Relaxed structures from a DFT study of these cases:
- tricarbonyl(trimethylenemethane)ruthenium adsorbed on a full inhibitor layer of hexanethiol (bound by HexSH → C6H13S* + ½ H2; 5.6 per nm²) on bare TiN(100)
- the reaction [C6H13S]* + Ru(tmm)(CO)3 → [C6H13S]Ru(tmm)(CO)2* + CO (Ru(tmm)(CO)3 = tricarbonyl(trimethylenemethane)ruthenium) at a full inhibitor layer of hexanethiol (bound by HexSH → C6H13S* + ½ H2; 5.6 per nm²) on bare TiN(100)
- the reaction Ru(tmm)(CO)3 → Ru(tmm)(CO)2* + CO* (Ru(tmm)(CO)3 = tricarbonyl(trimethylenemethane)ruthenium) at a full inhibitor layer of hexanethiol (bound by HexSH → C6H13S* + ½ H2; 5.6 per nm²) on bare TiN(100)
- tricarbonyl(trimethylenemethane)ruthenium adsorbed on a full inhibitor layer of hexanethiol (bound by HexSH → C6H13S* + ½ H2; 5.6 per nm²), less one molecule per cell, on bare TiN(100)
- the reaction Ru(tmm)(CO)3 → Ru(tmm)(CO)2* + CO* (Ru(tmm)(CO)3 = tricarbonyl(trimethylenemethane)ruthenium) at a full inhibitor layer of hexanethiol (bound by HexSH → C6H13S* + ½ H2; 5.6 per nm²), less one molecule per cell, on bare TiN(100)
- the reaction [C6H13S]* + Ru(tmm)(CO)3 → [C6H13S]Ru(tmm)(CO)2* + CO (Ru(tmm)(CO)3 = tricarbonyl(trimethylenemethane)ruthenium) at a full inhibitor layer of hexanethiol (bound by HexSH → C6H13S* + ½ H2; 5.6 per nm²), less one molecule per cell, on bare TiN(100)

They can include metastable forms and reference structures, such as a clean host or a free molecule. Learned potentials proposed many of the starting structures, and made any amorphous part.

A slab (C61H123N80O3RuS9Ti80), relaxed in r2SCAN+rVV10 with the first 80 atoms held:
357
Lattice="13.3585 0 0 0 13.3585 0 0 0 32.5" pbc="T T F"
N 0 0 6
N 6.679 0 6
Ti 4.676 0.668 6
Ti 11.355 0.668 6
N 2.672 1.336 6
N 9.351 1.336 6
Ti 0.668 2.004 6
Ti 7.347 2.004 6
N 5.343 2.672 6
N 12.023 2.672 6
Ti 3.34 3.34 6
Ti 10.019 3.34 6
N 1.336 4.008 6
N 8.015 4.008 6
Ti 6.011 4.676 6
Ti 12.691 4.676 6
N 4.008 5.343 6
N 10.687 5.343 6
Ti 2.004 6.011 6
Ti 8.683 6.011 6
N 0 6.679 6
N 6.679 6.679 6
Ti 4.676 7.347 6
Ti 11.355 7.347 6
N 2.672 8.015 6
N 9.351 8.015 6
Ti 0.668 8.683 6
Ti 7.347 8.683 6
N 5.343 9.351 6
N 12.023 9.351 6
Ti 3.34 10.019 6
Ti 10.019 10.019 6
N 1.336 10.687 6
N 8.015 10.687 6
Ti 6.011 11.355 6
Ti 12.691 11.355 6
N 4.008 12.023 6
N 10.687 12.023 6
Ti 2.004 12.691 6
Ti 8.683 12.691 6
Ti 0 0 8.112
Ti 6.679 0 8.112
N 4.676 0.668 8.112
N 11.355 0.668 8.112
Ti 2.672 1.336 8.112
Ti 9.351 1.336 8.112
N 0.668 2.004 8.112
N 7.347 2.004 8.112
Ti 5.343 2.672 8.112
Ti 12.023 2.672 8.112
N 3.34 3.34 8.112
N 10.019 3.34 8.112
Ti 1.336 4.008 8.112
Ti 8.015 4.008 8.112
N 6.011 4.676 8.112
N 12.691 4.676 8.112
Ti 4.008 5.343 8.112
Ti 10.687 5.343 8.112
N 2.004 6.011 8.112
N 8.683 6.011 8.112
Ti 0 6.679 8.112
Ti 6.679 6.679 8.112
N 4.676 7.347 8.112
N 11.355 7.347 8.112
Ti 2.672 8.015 8.112
Ti 9.351 8.015 8.112
N 0.668 8.683 8.112
N 7.347 8.683 8.112
Ti 5.343 9.351 8.112
Ti 12.023 9.351 8.112
N 3.34 10.019 8.112
N 10.019 10.019 8.112
Ti 1.336 10.687 8.112
Ti 8.015 10.687 8.112
N 6.011 11.355 8.112
N 12.691 11.355 8.112
Ti 4.008 12.023 8.112
Ti 10.687 12.023 8.112
N 2.004 12.691 8.112
N 8.683 12.691 8.112
Ti 4.682 0.671 10.225
Ti 11.335 0.661 10.227
Ti 0.682 2.015 10.226
Ti 7.336 1.992 10.223
Ti 10.04 3.343 10.215
Ti 3.333 3.353 10.241
Ti 5.993 4.681 10.239
Ti 12.691 4.682 10.238
Ti 8.673 5.997 10.232
N 6.678 6.678 10.248
Ti 4.66 7.338 10.239
Ti 11.363 7.353 10.228
Ti 0.667 8.661 10.246
Ti 7.343 8.67 10.249
N 5.346 9.352 10.244
Ti 3.35 10.019 10.234
Ti 10.007 10 10.239
N 1.334 10.681 10.249
Ti 5.998 11.368 10.212
Ti 12.685 11.36 10.213
Ti 1.989 12.699 10.218
Ti 8.689 12.692 10.215
N 13.347 0.013 10.258
N 2.676 1.335 10.269
N 9.344 1.342 10.265
N 5.336 2.673 10.256
N 12.032 2.665 10.264
N 1.335 4.02 10.269
N 8.017 3.993 10.262
N 4.015 5.339 10.275
N 10.688 5.35 10.264
Ti 2.051 6.015 10.258
N 0.017 6.671 10.289
N 2.669 8.025 10.275
N 9.347 8.001 10.279
N 12.023 9.354 10.269
N 8.008 10.683 10.268
N 3.995 12.031 10.258
N 10.682 12.007 10.261
N 6.681 13.352 10.257
N 10.085 3.367 12.235
N 12.731 11.39 12.24
N 1.916 12.668 12.249
N 8.733 12.695 12.245
N 11.271 0.629 12.269
N 4.726 0.685 12.285
N 0.731 2.033 12.271
N 7.29 1.955 12.272
N 3.286 3.324 12.298
N 6.084 4.628 12.26
N 12.63 4.649 12.297
N 2.083 6.043 12.277
N 8.634 5.96 12.279
Ti 6.641 6.664 12.339
N 4.658 7.425 12.267
N 11.419 7.378 12.259
Ti 5.354 9.4 12.3
N 9.946 9.974 12.294
N 3.348 10.059 12.323
Ti 1.344 10.681 12.263
Ti 8.007 10.695 12.325
N 5.961 11.357 12.264
Ti 13.327 0.028 12.359
Ti 2.667 1.29 12.372
Ti 9.34 1.351 12.372
Ti 5.331 2.65 12.352
Ti 12.041 2.659 12.364
Ti 1.351 4.024 12.39
Ti 8.034 3.988 12.363
Ti 10.693 5.362 12.384
Ti 0.011 6.653 12.382
Ti 2.668 8.032 12.437
Ti 9.353 7.981 12.374
N 0.653 8.683 12.367
N 7.357 8.679 12.37
Ti 12.016 9.377 12.379
Ti 10.691 11.987 12.364
Ti 3.987 12.054 12.362
Ti 6.703 13.329 12.4
Ti 4.111 5.337 12.671
C 5.205 6.249 14.147
S 12.832 1.4 14.486
S 8.958 2.841 14.475
S 0.973 5.282 14.544
O 6.247 6.688 14.533
S 10.379 6.72 14.533
O 5.641 9.573 14.47
S 11.613 10.776 14.5
S 3.429 13.314 14.504
S 4.983 3.711 14.623
S 7.614 12.443 14.575
H 1.153 12.583 14.922
H 10.575 0.69 15.012
H 0.058 8.288 14.984
S 2.389 8.821 14.967
H 2.736 2.975 15.145
H 6.841 1.973 15.2
H 12.193 4.382 15.232
H 9.489 9.912 15.289
H 8.335 5.764 15.409
C 5.098 9.507 15.509
C 2.075 12.619 15.514
C 11.516 0.76 15.569
C 7.794 2.178 15.694
C 3.665 3.08 15.716
C 13.16 4.527 15.727
C 10.479 10.053 15.735
H 5.572 11.794 15.712
C 9.322 5.985 15.822
C 0.82 8.355 15.767
H 2.349 11.591 15.763
H 11.801 13.102 15.84
H 5.967 0.114 15.933
C 6.398 12.469 15.93
H 8.207 1.219 16.01
H 3.986 2.075 15.998
H 0.192 3.536 15.965
H 10.879 9.063 15.966
H 9.782 5.028 16.08
H 0.968 7.355 16.162
H 1.681 1.145 16.448
H 10.931 2.604 16.495
H 13.096 10.084 16.465
H 7.139 4.036 16.556
H 2.977 4.886 16.634
H 4.439 6.238 16.553
H 12.496 6.301 16.731
C 1.891 0.118 16.759
C 11.364 1.646 16.798
H 6.063 7.045 16.845
H 8.659 7.784 16.8
H 9.817 11.815 16.764
C 7.604 3.101 16.883
C 3.482 3.963 16.939
Ru 4.017 9.004 16.917
C 0.419 9.332 16.864
C 13.017 5.374 16.983
C 9.231 6.882 17.047
C 10.405 10.92 16.986
C 5.003 7.008 17.055
H 12.358 1.867 17.199
H 1.308 9.875 17.175
H 11.414 11.267 17.242
H 13.174 13.143 17.246
H 2.843 0.142 17.303
H 8.583 3.359 17.299
H 4.466 4.246 17.324
H 0.659 5.659 17.33
H 10.238 7.223 17.314
H 7.369 11.137 17.313
C 6.991 12.165 17.295
H 9.517 0.801 17.535
H 7.849 12.819 17.487
H 5.765 2.205 17.559
H 1.685 3.058 17.73
C 0.794 13.004 17.71
H 11.29 4.39 17.824
C 3.268 10.491 17.806
C 10.527 1.011 17.903
H 12.195 8.286 17.913
H 0.888 11.935 17.893
C 6.756 2.446 17.965
H 7.595 5.853 18.005
H 2.513 6.863 17.978
H 8.826 9.82 17.975
C 2.699 3.301 18.067
C 12.301 4.676 18.133
C 13.21 8.653 18.103
H 5.147 11.608 18.145
H 10.958 0.04 18.162
H 7.209 1.487 18.242
C 9.832 10.193 18.199
H 5.444 13.323 18.245
H 3.169 2.344 18.324
C 8.61 6.181 18.251
C 4.539 7.548 18.288
H 0.449 7.765 18.325
H 12.821 3.74 18.371
C 3.119 7.635 18.433
H 10.438 9.306 18.409
C 5.917 12.34 18.359
H 9.178 5.267 18.466
H 6.319 8.776 18.497
O 2.939 11.24 18.622
C 5.26 8.713 18.71
H 0.535 1.431 18.892
H 9.968 2.828 18.914
C 0.844 0.39 19.042
H 6.094 4.236 18.968
H 2.082 5.104 19.067
C 10.443 1.871 19.158
C 6.603 3.296 19.217
H 11.663 6.455 19.16
H 12.555 10.411 19.167
C 2.629 4.186 19.306
H 8.065 7.993 19.268
H 2.706 8.109 19.316
C 13.223 9.557 19.325
H 9.113 11.918 19.261
H 1.884 0.431 19.39
C 12.223 5.541 19.387
H 0.868 9.983 19.437
C 9.786 11.075 19.44
H 11.457 2.116 19.493
C 8.568 7.049 19.5
H 7.598 3.583 19.58
H 3.642 4.512 19.577
H 4.921 9.259 19.584
H 10.778 11.514 19.603
H 13.233 5.87 19.661
H 9.589 7.326 19.792
C 6.362 12.168 19.801
H 12.324 12.996 19.767
H 8.686 0.924 19.937
H 6.84 11.189 19.927
H 4.855 2.297 19.966
H 7.132 12.91 20.045
C 13.349 13.116 20.132
H 0.958 3.206 20.224
C 9.683 1.205 20.296
C 5.847 2.588 20.333
H 10.581 4.497 20.29
H 6.864 6.062 20.345
H 0.365 12.107 20.324
C 1.966 3.528 20.506
H 11.847 8.405 20.506
H 10.183 0.269 20.557
H 6.365 1.653 20.576
C 11.579 4.842 20.576
C 12.846 8.84 20.612
H 8.381 9.887 20.555
H 4.498 11.484 20.632
H 4.658 13.22 20.583
C 7.858 6.385 20.672
C 9.363 10.346 20.708
H 2.509 2.613 20.772
H 12.151 3.937 20.814
H 0.165 7.99 20.758
C 5.211 12.297 20.794
H 10.05 9.514 20.892
H 8.398 5.472 20.951
H 12.922 1.549 21.286
H 9.023 3 21.328
C 13.334 0.547 21.433
H 5.198 4.375 21.378
C 9.546 2.065 21.544
H 1.351 5.373 21.459
C 5.706 3.431 21.592
H 10.857 6.596 21.63
H 7.116 8.172 21.648
C 1.885 4.452 21.712
H 12.225 10.603 21.709
H 0.987 0.664 21.833
C 11.47 5.711 21.82
C 12.889 9.745 21.835
H 8.602 12.064 21.789
C 7.718 7.291 21.887
C 9.316 11.251 21.93
H 10.525 2.324 21.955
H 6.685 3.675 22.012
H 0.54 10.133 21.998
H 2.881 4.736 22.06
H 10.293 11.704 22.124
H 12.73 0.049 22.196
H 12.451 6.056 22.154
H 8.692 7.644 22.238
C 5.675 12.297 22.244
H 8.985 1.543 22.322
H 5.132 2.911 22.362
H 6.354 13.133 22.439
H 1.36 3.982 22.547
H 6.214 11.377 22.485
H 11.01 5.163 22.645
H 7.232 6.773 22.716
H 12.583 9.215 22.739
H 9.023 10.7 22.826
H 4.835 12.383 22.935

A slab (C60H123N80O2RuS9Ti80), relaxed in r2SCAN+rVV10 with the first 80 atoms held:
355
Lattice="13.3585 0 0 0 13.3585 0 0 0 32.5" pbc="T T F"
N 0 0 6
N 6.679 0 6
Ti 4.676 0.668 6
Ti 11.355 0.668 6
N 2.672 1.336 6
N 9.351 1.336 6
Ti 0.668 2.004 6
Ti 7.347 2.004 6
N 5.343 2.672 6
N 12.023 2.672 6
Ti 3.34 3.34 6
Ti 10.019 3.34 6
N 1.336 4.008 6
N 8.015 4.008 6
Ti 6.011 4.676 6
Ti 12.691 4.676 6
N 4.008 5.343 6
N 10.687 5.343 6
Ti 2.004 6.011 6
Ti 8.683 6.011 6
N 0 6.679 6
N 6.679 6.679 6
Ti 4.676 7.347 6
Ti 11.355 7.347 6
N 2.672 8.015 6
N 9.351 8.015 6
Ti 0.668 8.683 6
Ti 7.347 8.683 6
N 5.343 9.351 6
N 12.023 9.351 6
Ti 3.34 10.019 6
Ti 10.019 10.019 6
N 1.336 10.687 6
N 8.015 10.687 6
Ti 6.011 11.355 6
Ti 12.691 11.355 6
N 4.008 12.023 6
N 10.687 12.023 6
Ti 2.004 12.691 6
Ti 8.683 12.691 6
Ti 0 0 8.112
Ti 6.679 0 8.112
N 4.676 0.668 8.112
N 11.355 0.668 8.112
Ti 2.672 1.336 8.112
Ti 9.351 1.336 8.112
N 0.668 2.004 8.112
N 7.347 2.004 8.112
Ti 5.343 2.672 8.112
Ti 12.023 2.672 8.112
N 3.34 3.34 8.112
N 10.019 3.34 8.112
Ti 1.336 4.008 8.112
Ti 8.015 4.008 8.112
N 6.011 4.676 8.112
N 12.691 4.676 8.112
Ti 4.008 5.343 8.112
Ti 10.687 5.343 8.112
N 2.004 6.011 8.112
N 8.683 6.011 8.112
Ti 0 6.679 8.112
Ti 6.679 6.679 8.112
N 4.676 7.347 8.112
N 11.355 7.347 8.112
Ti 2.672 8.015 8.112
Ti 9.351 8.015 8.112
N 0.668 8.683 8.112
N 7.347 8.683 8.112
Ti 5.343 9.351 8.112
Ti 12.023 9.351 8.112
N 3.34 10.019 8.112
N 10.019 10.019 8.112
Ti 1.336 10.687 8.112
Ti 8.015 10.687 8.112
N 6.011 11.355 8.112
N 12.691 11.355 8.112
Ti 4.008 12.023 8.112
Ti 10.687 12.023 8.112
N 2.004 12.691 8.112
N 8.683 12.691 8.112
Ti 4.687 0.679 10.229
Ti 11.335 0.661 10.23
Ti 0.679 2.013 10.223
Ti 7.333 1.994 10.226
Ti 3.326 3.337 10.237
Ti 10.031 3.343 10.218
Ti 6.015 4.659 10.213
Ti 12.68 4.675 10.235
Ti 2.024 6.018 10.235
Ti 8.693 5.998 10.218
N 6.676 6.679 10.24
Ti 4.653 7.351 10.25
Ti 11.369 7.356 10.227
Ti 0.672 8.667 10.246
Ti 7.355 8.689 10.23
N 5.347 9.35 10.245
Ti 3.35 10.02 10.238
Ti 10.01 10.005 10.234
Ti 5.994 11.365 10.217
Ti 12.693 11.361 10.219
Ti 1.99 12.692 10.228
Ti 8.686 12.694 10.217
N 13.347 0.01 10.262
N 2.674 1.329 10.268
N 9.341 1.343 10.269
N 5.334 2.676 10.264
N 12.026 2.664 10.265
N 1.331 4.018 10.267
N 8.019 3.995 10.26
N 4.015 5.338 10.277
N 10.689 5.351 10.263
N 0.01 6.671 10.279
N 2.672 8.022 10.275
N 9.353 8.005 10.269
N 12.024 9.357 10.269
N 1.338 10.679 10.261
N 8.009 10.69 10.264
N 3.996 12.034 10.265
N 10.684 12.01 10.262
N 6.68 13.355 10.26
N 10.079 3.37 12.246
Ti 6.678 6.683 12.224
N 12.736 11.39 12.245
N 8.73 12.697 12.246
N 11.271 0.631 12.276
N 4.731 0.696 12.281
N 0.723 2.032 12.264
N 7.281 1.973 12.28
N 3.271 3.307 12.289
N 12.625 4.646 12.292
N 6.068 4.694 12.254
N 2.07 6.036 12.276
N 8.625 5.97 12.276
N 11.418 7.379 12.263
N 0.637 8.675 12.336
Ti 5.358 9.358 12.297
N 9.948 9.978 12.287
N 3.369 10.05 12.326
Ti 1.355 10.668 12.306
Ti 8.002 10.698 12.314
N 5.964 11.36 12.256
N 1.921 12.666 12.262
Ti 13.331 0.025 12.364
Ti 2.678 1.309 12.375
Ti 9.334 1.358 12.377
Ti 5.334 2.692 12.381
Ti 12.031 2.659 12.367
Ti 1.33 4.024 12.387
Ti 8.033 3.989 12.364
Ti 4.03 5.323 12.38
Ti 10.677 5.373 12.375
Ti 0.022 6.65 12.375
N 4.689 7.342 12.417
Ti 2.675 8.033 12.404
Ti 9.356 7.992 12.37
N 7.368 8.671 12.357
Ti 12.016 9.379 12.375
Ti 10.687 11.995 12.366
Ti 3.993 12.052 12.369
Ti 6.695 13.342 12.408
O 5.876 9.668 14.439
S 3.463 0.008 14.507
S 12.846 1.424 14.49
S 8.912 2.865 14.494
S 4.911 4.014 14.532
S 0.921 5.332 14.543
S 10.279 6.774 14.524
S 11.605 10.8 14.494
S 7.617 12.481 14.582
S 2.181 9.074 14.807
H 10.597 0.704 15.034
H 13.232 8.455 14.98
H 1.19 12.672 14.976
H 6.742 2.06 15.146
H 2.755 3.094 15.134
H 12.103 4.478 15.175
H 8.113 5.978 15.284
C 5.099 9.654 15.322
H 9.483 9.955 15.308
C 2.123 12.701 15.55
C 11.539 0.787 15.585
H 4.002 6.462 15.574
C 7.691 2.217 15.668
C 3.697 3.254 15.67
C 13.057 4.616 15.697
C 9.1 6.106 15.744
C 0.698 8.506 15.698
C 10.48 10.087 15.742
H 5.733 7.039 15.76
H 2.389 11.672 15.796
H 5.601 11.82 15.758
H 4.092 2.269 15.927
H 11.834 13.134 15.867
H 6.014 0.128 16.024
H 8.067 1.237 15.964
H 0.069 3.624 15.962
H 9.455 5.105 15.997
H 0.905 7.492 16.026
H 10.873 9.093 15.967
C 6.44 12.482 15.97
C 4.71 7.063 16.126
H 1.757 1.227 16.499
H 10.986 2.65 16.491
H 7.044 4.051 16.593
H 2.969 5.023 16.608
Ru 3.922 9.069 16.587
H 13.011 10.18 16.561
H 12.415 6.427 16.651
H 8.557 7.937 16.744
C 1.969 0.196 16.799
C 11.384 1.681 16.806
H 9.817 11.835 16.795
C 7.501 3.101 16.887
C 3.486 4.111 16.908
C 12.89 5.484 16.935
C 0.376 9.426 16.871
C 9.038 6.982 16.989
C 10.432 10.953 16.995
H 1.277 9.979 17.126
H 12.375 1.873 17.232
H 7.538 11.125 17.225
H 11.439 11.325 17.217
H 2.929 0.213 17.329
H 8.482 3.335 17.316
H 4.46 4.42 17.302
H 0.525 5.733 17.325
H 10.061 7.23 17.295
C 7.084 12.118 17.298
H 13.259 13.192 17.294
H 2.384 6.85 17.421
H 9.489 0.908 17.488
H 5.652 2.194 17.538
C 4.492 7.324 17.517
H 7.897 12.817 17.523
H 1.677 3.209 17.661
H 11.081 4.594 17.709
H 6.385 8.371 17.712
C 3.33 10.463 17.735
C 0.883 13.071 17.758
C 10.497 1.072 17.885
C 6.648 2.41 17.946
H 7.287 6.079 17.876
C 3.126 7.464 17.911
H 0.996 12.004 17.946
C 2.688 3.44 18.019
H 12.273 8.293 17.994
H 10.882 0.082 18.146
C 12.096 4.821 18.055
C 5.365 8.318 18.07
C 13.283 8.694 18.126
H 8.914 9.829 18.057
H 7.094 1.437 18.184
C 8.322 6.31 18.156
C 9.926 10.212 18.229
H 5.363 11.293 18.191
H 3.142 2.478 18.282
H 12.556 3.856 18.299
H 0.568 7.825 18.284
H 5.423 13.036 18.319
H 8.801 5.345 18.361
H 10.551 9.329 18.402
C 6.03 12.124 18.397
O 3.066 11.168 18.609
H 0.669 1.515 18.919
H 9.982 2.9 18.901
H 2.904 7.764 18.929
H 6.017 4.172 19.014
H 2.118 5.271 18.997
C 0.92 0.461 19.086
C 10.418 1.925 19.145
H 11.506 6.61 19.096
H 5.202 8.663 19.085
C 6.51 3.216 19.229
H 7.877 8.125 19.229
C 2.598 4.322 19.261
C 12.028 5.673 19.318
H 12.618 10.386 19.285
H 9.218 11.904 19.344
C 8.327 7.146 19.429
C 13.346 9.572 19.367
H 0.97 10.054 19.411
H 1.949 0.454 19.47
H 11.435 2.132 19.5
C 9.935 11.087 19.473
H 7.51 3.472 19.602
H 3.612 4.588 19.588
H 13.045 5.96 19.613
H 10.916 11.567 19.568
H 9.361 7.354 19.728
H 12.334 13.189 19.74
C 6.537 11.987 19.823
H 8.615 1.039 19.89
H 4.747 2.214 19.945
H 7.121 11.064 19.919
H 0.822 3.448 20.085
H 7.226 12.807 20.06
C 13.351 13.237 20.143
H 10.332 4.686 20.183
H 6.577 6.208 20.243
C 9.619 1.274 20.263
C 5.742 2.482 20.321
H 0.29 12.204 20.342
C 1.835 3.698 20.42
H 10.079 0.315 20.516
H 6.248 1.533 20.539
C 11.34 4.984 20.488
C 7.581 6.488 20.583
H 12.144 8.315 20.632
H 2.302 2.747 20.701
H 11.871 4.054 20.718
H 0.5 8.001 20.735
C 13.119 8.809 20.664
H 8.668 9.833 20.681
H 4.772 11.097 20.667
H 4.761 12.843 20.681
C 9.634 10.341 20.765
C 5.406 11.971 20.846
H 8.082 5.55 20.851
H 10.375 9.545 20.901
H 13.007 1.694 21.287
H 9.019 3.076 21.323
C 13.343 0.665 21.446
H 5.105 4.246 21.409
H 1.28 5.564 21.371
C 9.505 2.118 21.525
C 5.608 3.295 21.601
C 1.754 4.614 21.632
H 10.68 6.753 21.561
H 6.913 8.294 21.579
C 11.253 5.839 21.743
C 7.471 7.382 21.811
H 0.986 0.713 21.883
H 10.491 2.332 21.945
C 13.211 9.695 21.897
H 12.477 10.503 21.853
H 8.852 12.019 21.891
H 6.59 3.524 22.023
H 2.749 4.841 22.021
H 0.841 10.156 21.975
C 9.625 11.253 21.983
H 12.245 6.137 22.091
H 10.583 11.768 22.096
H 12.679 0.21 22.185
H 8.457 7.684 22.173
H 8.921 1.604 22.292
C 5.907 11.964 22.283
H 5.034 2.761 22.361
H 1.173 4.164 22.44
H 6.541 11.094 22.475
H 6.504 12.856 22.494
H 10.761 5.299 22.555
H 6.955 6.876 22.629
H 13.031 9.131 22.815
H 9.435 10.696 22.903
H 5.082 11.94 22.997
